Relaxed crystal structures

CsFeSiO4 (F-43m), relaxed in r2SCAN+U:
{"group": "F-43m", "cell": {"a": 8.033}, "sites": [["Fe", "4a", 0, 0, 0], ["Si", "4c", 0.25, 0.25, 0.25], ["Cs", "4d", 0.75, 0.75, 0.75], ["O", "16e", 0.1333, 0.1333, 0.1333]]}

CsFeTiO4 (F-43m), relaxed in r2SCAN+U:
{"group": "F-43m", "cell": {"a": 8.459}, "sites": [["Fe", "4a", 0, 0, 0], ["Ti", "4c", 0.25, 0.25, 0.25], ["Cs", "4d", 0.75, 0.75, 0.75], ["O", "16e", 0.1265, 0.1265, 0.1265]]}

Cs2FeScO4 (F-43m), relaxed in r2SCAN+U:
{"group": "F-43m", "cell": {"a": 8.794}, "sites": [["Fe", "4a", 0, 0, 0], ["Sc", "4c", 0.25, 0.25, 0.25], ["Cs", "4b", 0.5, 0.5, 0.5], ["Cs", "4d", 0.75, 0.75, 0.75], ["O", "16e", 0.1222, 0.1222, 0.1222]]}

Cs2FeBO4 (F-43m), relaxed in r2SCAN+U:
{"group": "F-43m", "cell": {"a": 7.838}, "sites": [["Fe", "4a", 0, 0, 0], ["B", "4c", 0.25, 0.25, 0.25], ["Cs", "4b", 0.5, 0.5, 0.5], ["Cs", "4d", 0.75, 0.75, 0.75], ["O", "16e", 0.1393, 0.1393, 0.1393]]}
